Relaxed structures from a DFT study of S substituting for Si at the coincidence interface of tetragonal MoSi2(110) with two sheets of graphene

They can include metastable forms and reference structures, such as a clean host or a free molecule. Learned potentials proposed many of the starting structures, and made any amorphous part.

A periodic cell (C52Mo24SSi47), relaxed in r2SCAN+rVV10 with the first 38 atoms held:
124
Lattice="9.0194 0 0 4.4882 7.8234 0 0.1431 -0.2157 21.3268" pbc="T T T"
C 0.229 -0.022 15.705
C 7.858 0.377 15.692
C 2.656 0.578 15.69
C 1.267 0.98 15.689
C 5.082 1.182 15.696
C 3.694 1.58 15.695
C 7.508 1.781 15.691
C 6.119 2.185 15.692
C 9.935 2.381 15.688
C 8.547 2.784 15.687
C 3.344 2.985 15.715
C 10.973 3.387 15.701
C 5.771 3.59 15.687
C 4.384 3.991 15.701
C 8.198 4.189 15.678
C 6.811 4.592 15.677
C 10.623 4.79 15.678
C 9.237 5.19 15.684
C 4.03 5.392 15.701
C 11.661 5.792 15.689
C 6.461 5.994 15.694
C 5.07 6.396 15.718
C 8.884 6.595 15.711
C 7.495 6.999 15.694
C 11.312 7.197 15.695
C 9.923 7.601 15.713
Si 2.821 0.325 19.046
Si 11.767 5.507 19.044
Si 7.336 0.313 19.058
Si 5.017 1.593 19.059
Si 9.534 1.587 19.059
Mo 2.789 2.919 19.106
Mo 7.305 2.905 19.115
Si 5.071 4.234 19.056
Si 9.578 4.234 19.067
Si 7.263 5.503 19.064
Mo 5.035 6.819 19.105
Mo 9.533 6.828 19.109
Si 2.66 0.525 2.217
Si 7.168 0.524 2.216
Si 4.897 1.821 2.219
Si 9.407 1.82 2.218
Mo 2.645 3.129 2.206
Mo 7.156 3.127 2.208
Si 4.902 4.436 2.216
Si 9.413 4.438 2.216
Si 7.143 5.734 2.217
Si 11.652 5.734 2.217
Mo 4.89 7.042 2.207
Mo 9.399 7.04 2.203
Mo 6.018 5.084 4.447
Mo 10.539 5.08 4.449
Mo 3.773 1.182 4.451
Mo 8.283 1.166 4.463
Si 1.526 2.481 4.469
Si 6.029 2.476 4.475
Si 3.761 3.775 4.466
Si 8.275 3.776 4.458
Si 3.769 6.392 4.473
Si 8.286 6.398 4.482
Si 6.01 7.689 4.46
Si 10.514 7.69 4.457
Mo 9.37 7.026 6.646
Si 2.666 0.529 6.748
Si 9.396 1.816 6.731
Mo 2.642 3.13 6.694
Mo 7.158 3.135 6.675
Si 4.914 4.418 6.718
Si 9.416 4.441 6.723
Si 7.148 5.727 6.71
Si 11.624 5.754 6.742
Mo 4.896 7.034 6.7
Si 7.151 0.53 6.766
Si 4.904 1.784 6.779
Mo 3.722 1.223 8.924
Mo 8.254 1.179 8.891
Si 10.535 2.482 8.928
Si 8.308 3.746 8.905
Mo 6.098 5.065 8.863
Mo 10.555 5.093 8.887
Si 3.968 6.213 8.893
Si 8.288 6.432 8.883
Si 6.02 2.515 8.96
Si 3.78 3.744 8.957
Si 6.029 7.664 8.981
S 11.39 7.185 9.848
C 2.662 0.513 12.444
C 2.312 1.919 12.444
C 9.943 2.319 12.442
C 0.236 -0.092 12.49
C 4.052 0.111 12.467
C 6.477 0.713 12.549
C 5.091 1.114 12.49
C 8.904 1.314 12.459
C 7.513 1.715 12.49
C 4.739 2.52 12.467
C 3.352 2.922 12.459
C 7.165 3.119 12.47
C 5.778 3.521 12.464
C 9.591 3.722 12.45
C 8.203 4.122 12.458
C 3.001 4.325 12.476
C 10.63 4.727 12.48
C 5.427 4.926 12.452
C 4.038 5.329 12.495
C 7.854 5.527 12.46
C 6.466 5.93 12.45
C 10.278 6.129 12.544
C 8.891 6.529 12.492
C 12.708 6.73 12.546
C 6.113 7.333 12.458
C 11.316 7.133 12.585
Mo 3.92 0.959 21.301
Mo 8.432 0.955 21.302
Si 1.678 2.269 21.27
Si 6.188 2.268 21.271
Si 3.9 3.557 21.27
Si 8.409 3.555 21.274
Mo 6.165 4.867 21.303
Mo 10.676 4.869 21.302
Si 3.922 6.18 21.267
Si 8.43 6.182 21.27
Si 6.144 7.467 21.269
Si 10.652 7.467 21.27

A periodic cell (C52Mo24SSi47), relaxed in r2SCAN+rVV10 with the first 38 atoms held:
124
Lattice="9.0194 0 0 4.4882 7.8234 0 0.1431 -0.2157 21.3268" pbc="T T T"
C 0.229 -0.022 15.705
C 7.858 0.377 15.692
C 2.656 0.578 15.69
C 1.267 0.98 15.689
C 5.082 1.182 15.696
C 3.694 1.58 15.695
C 7.508 1.781 15.691
C 6.119 2.185 15.692
C 9.935 2.381 15.688
C 8.547 2.784 15.687
C 3.344 2.985 15.715
C 10.973 3.387 15.701
C 5.771 3.59 15.687
C 4.384 3.991 15.701
C 8.198 4.189 15.678
C 6.811 4.592 15.677
C 10.623 4.79 15.678
C 9.237 5.19 15.684
C 4.03 5.392 15.701
C 11.661 5.792 15.689
C 6.461 5.994 15.694
C 5.07 6.396 15.718
C 8.884 6.595 15.711
C 7.495 6.999 15.694
C 11.312 7.197 15.695
C 9.923 7.601 15.713
Si 2.821 0.325 19.046
Si 11.767 5.507 19.044
Si 7.336 0.313 19.058
Si 5.017 1.593 19.059
Si 9.534 1.587 19.059
Mo 2.789 2.919 19.106
Mo 7.305 2.905 19.115
Si 5.071 4.234 19.056
Si 9.578 4.234 19.067
Si 7.263 5.503 19.064
Mo 5.035 6.819 19.105
Mo 9.533 6.828 19.109
Si 2.657 0.518 2.216
Si 7.168 0.517 2.218
Si 4.898 1.816 2.216
Si 9.407 1.814 2.216
Mo 2.645 3.125 2.208
Mo 7.156 3.122 2.206
Si 4.903 4.431 2.221
Si 9.414 4.431 2.219
Si 7.14 5.726 2.219
Si 11.652 5.728 2.216
Mo 4.89 7.035 2.204
Mo 9.399 7.033 2.207
Mo 3.783 1.165 4.447
Mo 8.281 1.17 4.449
Si 1.526 2.473 4.458
Si 6.039 2.474 4.467
Si 3.772 3.773 4.475
Si 8.275 3.769 4.471
Mo 6.028 5.067 4.453
Mo 10.538 5.083 4.463
Si 3.775 6.383 4.457
Si 8.278 6.383 4.461
Si 6.003 7.675 4.482
Si 10.52 7.681 4.474
Mo 4.919 7.045 6.646
Si 2.651 0.519 6.71
Si 7.197 0.495 6.745
Si 4.887 1.828 6.72
Si 9.405 1.807 6.724
Mo 2.643 3.113 6.674
Mo 7.159 3.118 6.697
Si 9.424 4.432 6.733
Mo 9.393 7.037 6.7
Si 4.896 4.462 6.781
Si 7.133 5.718 6.75
Si 11.669 5.718 6.763
Si 5.831 0.027 8.896
Mo 3.699 1.176 8.86
Mo 8.27 1.154 8.892
Si 10.512 2.503 8.904
Si 8.284 3.766 8.933
Mo 6.072 5.019 8.928
Mo 10.571 5.069 8.889
Si 6.001 7.627 8.889
Si 6.02 2.498 8.96
Si 3.78 3.724 8.965
Si 8.263 6.398 8.983
S 11.929 6.891 9.849
C 9.954 2.386 12.448
C 6.477 5.998 12.448
C 0.246 -0.023 12.508
C 4.061 0.179 12.481
C 2.673 0.581 12.454
C 6.486 0.78 12.536
C 5.099 1.182 12.495
C 8.915 1.381 12.465
C 7.524 1.783 12.485
C 2.322 1.987 12.451
C 4.749 2.587 12.472
C 3.362 2.99 12.466
C 7.176 3.187 12.464
C 5.788 3.587 12.457
C 9.602 3.79 12.453
C 8.214 4.19 12.456
C 3.011 4.393 12.486
C 10.64 4.795 12.484
C 5.436 4.994 12.45
C 4.048 5.397 12.513
C 7.865 5.596 12.458
C 10.288 6.199 12.538
C 8.901 6.599 12.494
C 6.123 7.402 12.464
C 12.718 6.799 12.57
C 11.324 7.202 12.585
Mo 3.92 0.956 21.301
Mo 8.432 0.951 21.302
Si 1.678 2.267 21.271
Si 6.188 2.265 21.272
Si 3.9 3.554 21.27
Si 8.41 3.553 21.273
Mo 6.165 4.865 21.304
Mo 10.676 4.866 21.302
Si 3.921 6.177 21.268
Si 8.43 6.179 21.273
Si 6.144 7.464 21.267
Si 10.652 7.464 21.27

A periodic cell (C52Mo24SSi47), relaxed in r2SCAN+rVV10 with the first 38 atoms held:
124
Lattice="9.0194 0 0 4.4882 7.8234 0 0.1431 -0.2157 21.3268" pbc="T T T"
C 0.229 -0.022 15.705
C 7.858 0.377 15.692
C 2.656 0.578 15.69
C 1.267 0.98 15.689
C 5.082 1.182 15.696
C 3.694 1.58 15.695
C 7.508 1.781 15.691
C 6.119 2.185 15.692
C 9.935 2.381 15.688
C 8.547 2.784 15.687
C 3.344 2.985 15.715
C 10.973 3.387 15.701
C 5.771 3.59 15.687
C 4.384 3.991 15.701
C 8.198 4.189 15.678
C 6.811 4.592 15.677
C 10.623 4.79 15.678
C 9.237 5.19 15.684
C 4.03 5.392 15.701
C 11.661 5.792 15.689
C 6.461 5.994 15.694
C 5.07 6.396 15.718
C 8.884 6.595 15.711
C 7.495 6.999 15.694
C 11.312 7.197 15.695
C 9.923 7.601 15.713
Si 2.821 0.325 19.046
Si 11.767 5.507 19.044
Si 7.336 0.313 19.058
Si 5.017 1.593 19.059
Si 9.534 1.587 19.059
Mo 2.789 2.919 19.106
Mo 7.305 2.905 19.115
Si 5.071 4.234 19.056
Si 9.578 4.234 19.067
Si 7.263 5.503 19.064
Mo 5.035 6.819 19.105
Mo 9.533 6.828 19.109
Si 2.657 0.527 2.218
Si 7.168 0.527 2.217
Si 4.894 1.823 2.217
Si 9.406 1.824 2.215
Mo 2.644 3.132 2.203
Mo 7.153 3.129 2.206
Si 4.899 4.438 2.217
Si 9.411 4.438 2.217
Si 7.141 5.736 2.216
Si 11.65 5.734 2.214
Mo 4.887 7.044 2.207
Mo 9.398 7.043 2.204
Mo 6.024 5.089 4.446
Mo 10.523 5.093 4.447
Mo 3.78 1.168 4.451
Mo 8.29 1.184 4.461
Si 1.528 2.484 4.456
Si 6.031 2.484 4.459
Si 3.756 3.776 4.481
Si 8.272 3.782 4.472
Si 3.767 6.397 4.457
Si 8.28 6.398 4.465
Si 6.012 7.697 4.474
Si 10.516 7.692 4.468
Mo 2.671 3.147 6.645
Si 7.177 0.537 6.728
Si 4.887 1.822 6.746
Mo 7.144 3.143 6.698
Si 4.892 4.448 6.71
Si 9.436 4.423 6.74
Si 11.645 5.734 6.722
Si 7.126 5.757 6.718
Mo 4.883 7.041 6.674
Mo 9.4 7.046 6.692
Si 2.649 0.566 6.778
Si 9.421 1.823 6.761
Mo 3.834 1.123 8.923
Mo 8.322 1.183 8.884
Si 3.753 3.737 8.883
Si 8.067 3.967 8.893
Mo 5.935 5.113 8.866
Mo 10.505 5.086 8.884
Si 12.75 6.437 8.906
Si 10.529 7.697 8.925
Si 6.01 2.512 8.977
Si 8.261 6.429 8.955
Si 6.022 7.662 8.961
S 9.669 2.998 9.844
C 4.081 0.039 12.447
C 5.121 1.043 12.443
C 5.455 4.853 12.432
C 6.494 5.859 12.441
C 2.692 0.441 12.468
C 6.509 0.641 12.454
C 8.938 1.243 12.523
C 7.548 1.645 12.483
C 2.341 1.847 12.511
C 4.77 2.448 12.45
C 3.381 2.85 12.48
C 7.197 3.049 12.489
C 5.808 3.449 12.45
C 8.234 4.052 12.528
C 3.029 4.253 12.486
C 10.659 4.653 12.526
C 4.066 5.256 12.454
C 7.884 5.455 12.475
C 10.308 6.057 12.473
C 8.92 6.459 12.468
C 12.736 6.66 12.462
C 11.348 7.061 12.46
C 6.143 7.262 12.468
C 4.756 7.663 12.483
C 9.974 2.246 12.578
C 9.622 3.652 12.583
Mo 3.919 0.96 21.3
Mo 8.431 0.956 21.302
Si 1.677 2.271 21.27
Si 6.187 2.269 21.272
Si 3.899 3.558 21.268
Si 8.408 3.556 21.273
Mo 6.165 4.87 21.303
Mo 10.675 4.87 21.301
Si 3.921 6.181 21.268
Si 8.429 6.184 21.272
Si 6.143 7.468 21.267
Si 10.652 7.469 21.269

A slab (C52Mo24SSi47), relaxed in r2SCAN+rVV10 with the first 38 atoms held:
124
Lattice="9.0194 0 0 4.4882 7.8234 0 0 0 30.99" pbc="T T F"
C 7.858 0.377 9.85
C 2.656 0.578 9.848
C 1.267 0.98 9.848
C 7.508 1.781 9.849
C 9.935 2.381 9.847
C 8.547 2.784 9.845
C 5.771 3.59 9.845
C 8.198 4.189 9.836
C 6.811 4.592 9.836
C 10.623 4.79 9.837
C 9.237 5.19 9.842
C 11.661 5.792 9.847
C 5.082 1.182 9.855
C 3.694 1.58 9.854
C 6.119 2.185 9.851
C 3.344 2.985 9.873
C 1.954 3.387 9.86
C 4.384 3.991 9.859
C 4.03 5.392 9.86
C 6.461 5.994 9.852
C 5.07 6.396 9.876
C 8.884 6.595 9.87
C 7.495 6.999 9.852
C 11.312 7.197 9.853
C 9.923 7.601 9.871
C 4.717 7.801 9.863
Si 2.821 0.325 13.205
Si 7.336 0.313 13.216
Si 5.017 1.593 13.217
Si 9.534 1.587 13.218
Si 5.071 4.234 13.215
Si 9.578 4.234 13.225
Si 7.263 5.503 13.223
Si 11.767 5.507 13.202
Mo 2.789 2.919 13.265
Mo 7.305 2.905 13.273
Mo 5.035 6.819 13.263
Mo 9.533 6.828 13.267
C 4.014 0.164 6.484
C 2.626 0.566 6.484
C 6.441 0.766 6.484
C 5.052 1.167 6.484
C 8.867 1.368 6.483
C 7.479 1.769 6.484
C 2.275 1.969 6.484
C 9.906 2.371 6.483
C 4.701 2.571 6.484
C 3.313 2.973 6.485
C 7.128 3.173 6.483
C 5.74 3.575 6.484
C 9.555 3.775 6.482
C 8.166 4.176 6.483
C 2.962 4.377 6.484
C 10.593 4.778 6.484
C 5.388 4.978 6.484
C 4 5.38 6.484
C 7.815 5.58 6.483
C 6.427 5.982 6.484
C 10.242 6.182 6.484
C 8.853 6.584 6.484
C 12.668 6.784 6.484
C 11.28 7.185 6.484
C 6.076 7.386 6.484
C 4.687 7.787 6.484
Si 1.679 2.269 15.437
Si 6.189 2.267 15.439
Si 3.9 3.556 15.438
Si 8.409 3.554 15.441
Si 3.922 6.18 15.433
Si 8.431 6.182 15.438
Si 6.144 7.466 15.436
Si 10.652 7.467 15.438
Mo 3.92 0.958 15.468
Mo 8.433 0.954 15.469
Mo 6.166 4.867 15.47
Mo 10.676 4.868 15.468
Si 2.802 0.309 17.719
Si 7.315 0.308 17.72
Si 5.039 1.604 17.723
Si 9.552 1.604 17.722
Mo 2.79 2.912 17.71
Mo 7.298 2.911 17.709
Si 5.047 4.22 17.721
Si 9.556 4.219 17.718
Si 7.285 5.516 17.721
Si 11.797 5.517 17.718
Mo 5.034 6.823 17.705
Mo 9.543 6.825 17.709
Mo 3.913 0.957 19.973
Mo 8.431 0.964 19.961
Si 1.669 2.261 19.994
Si 6.179 2.263 19.983
Si 3.906 3.559 19.976
Si 8.415 3.557 19.977
Mo 6.17 4.859 19.961
Mo 10.674 4.864 19.956
Si 3.923 6.18 19.991
Si 8.418 6.174 19.982
Si 6.152 7.471 19.972
Si 10.663 7.474 19.97
Si 7.327 0.314 22.25
Mo 2.782 2.919 22.23
Mo 7.302 2.905 22.212
Si 9.549 4.238 22.232
Si 11.794 5.528 22.223
Mo 5.012 6.809 22.164
Mo 9.548 6.828 22.185
Si 2.796 0.288 22.305
Si 5.019 1.594 22.262
Si 9.558 1.569 22.294
Si 5.055 4.222 22.259
Si 7.262 5.539 22.281
Mo 3.894 0.919 24.442
Si 6.171 2.255 24.444
Mo 6.184 4.806 24.418
Mo 10.694 4.955 24.365
Si 3.958 6.175 24.407
Si 10.645 7.521 24.414
Mo 8.447 0.976 24.453
Si 1.621 2.523 24.479
Si 3.895 3.615 24.506
Si 8.408 3.604 24.479
Si 8.432 6.155 24.475
S 1.643 0.817 25.715

A slab (C52Mo24SSi47), relaxed in r2SCAN+rVV10 with the first 38 atoms held:
124
Lattice="9.0194 0 0 4.4882 7.8234 0 0 0 30.99" pbc="T T F"
C 7.858 0.377 9.85
C 2.656 0.578 9.848
C 1.267 0.98 9.848
C 7.508 1.781 9.849
C 9.935 2.381 9.847
C 8.547 2.784 9.845
C 5.771 3.59 9.845
C 8.198 4.189 9.836
C 6.811 4.592 9.836
C 10.623 4.79 9.837
C 9.237 5.19 9.842
C 11.661 5.792 9.847
C 5.082 1.182 9.855
C 3.694 1.58 9.854
C 6.119 2.185 9.851
C 3.344 2.985 9.873
C 1.954 3.387 9.86
C 4.384 3.991 9.859
C 4.03 5.392 9.86
C 6.461 5.994 9.852
C 5.07 6.396 9.876
C 8.884 6.595 9.87
C 7.495 6.999 9.852
C 11.312 7.197 9.853
C 9.923 7.601 9.871
C 4.717 7.801 9.863
Si 2.821 0.325 13.205
Si 7.336 0.313 13.216
Si 5.017 1.593 13.217
Si 9.534 1.587 13.218
Si 5.071 4.234 13.215
Si 9.578 4.234 13.225
Si 7.263 5.503 13.223
Si 11.767 5.507 13.202
Mo 2.789 2.919 13.265
Mo 7.305 2.905 13.273
Mo 5.035 6.819 13.263
Mo 9.533 6.828 13.267
C 4.132 0.199 6.478
C 2.743 0.6 6.478
C 6.559 0.8 6.478
C 5.17 1.202 6.478
C 8.985 1.402 6.478
C 7.597 1.804 6.478
C 2.392 2.004 6.478
C 10.023 2.405 6.478
C 4.819 2.606 6.478
C 3.431 3.007 6.479
C 7.246 3.208 6.477
C 5.857 3.609 6.478
C 9.672 3.809 6.477
C 8.284 4.211 6.477
C 3.08 4.411 6.479
C 10.71 4.812 6.478
C 5.506 5.013 6.478
C 4.118 5.414 6.479
C 7.933 5.615 6.478
C 6.545 6.016 6.478
C 10.36 6.216 6.478
C 8.971 6.618 6.479
C 12.786 6.818 6.479
C 11.398 7.22 6.479
C 6.194 7.42 6.478
C 4.805 7.822 6.479
Si 1.679 2.269 15.437
Si 6.188 2.267 15.44
Si 3.9 3.557 15.438
Si 8.409 3.555 15.44
Si 3.922 6.179 15.436
Si 8.43 6.182 15.44
Si 6.144 7.466 15.435
Si 10.652 7.466 15.436
Mo 3.92 0.958 15.467
Mo 8.432 0.954 15.468
Mo 6.165 4.867 15.471
Mo 10.676 4.868 15.468
Si 2.802 0.307 17.722
Si 7.309 0.306 17.717
Si 5.038 1.603 17.723
Si 9.553 1.605 17.713
Mo 2.789 2.913 17.706
Mo 7.297 2.912 17.71
Si 5.048 4.22 17.723
Si 9.556 4.22 17.723
Si 7.285 5.516 17.723
Si 11.793 5.515 17.723
Mo 5.032 6.822 17.709
Mo 9.541 6.823 17.705
Mo 8.436 0.959 19.947
Mo 3.917 0.961 19.964
Si 1.671 2.264 19.972
Si 6.175 2.265 19.977
Si 3.908 3.56 19.98
Si 8.422 3.564 19.987
Mo 6.171 4.87 19.975
Mo 10.677 4.861 19.964
Si 3.913 6.171 19.976
Si 8.421 6.174 19.981
Si 6.158 7.473 19.986
Si 10.651 7.466 19.99
Si 7.333 0.32 22.181
Si 9.56 1.61 22.224
Mo 2.785 2.91 22.199
Mo 7.294 2.904 22.197
Mo 5.024 6.824 22.197
Mo 9.581 6.846 22.177
Si 2.826 0.276 22.299
Si 5.024 1.601 22.273
Si 5.046 4.219 22.262
Si 9.54 4.255 22.299
Si 7.293 5.521 22.317
Si 11.783 5.503 22.273
Mo 8.448 0.966 24.351
Si 1.665 2.261 24.43
Mo 6.122 4.843 24.417
Si 10.753 7.525 24.378
Mo 3.91 0.902 24.47
Si 6.218 2.275 24.472
Si 3.861 3.533 24.461
Si 8.37 3.549 24.508
Mo 10.623 4.884 24.47
Si 3.943 6.204 24.472
Si 6.119 7.436 24.508
S 9.467 6.779 25.895
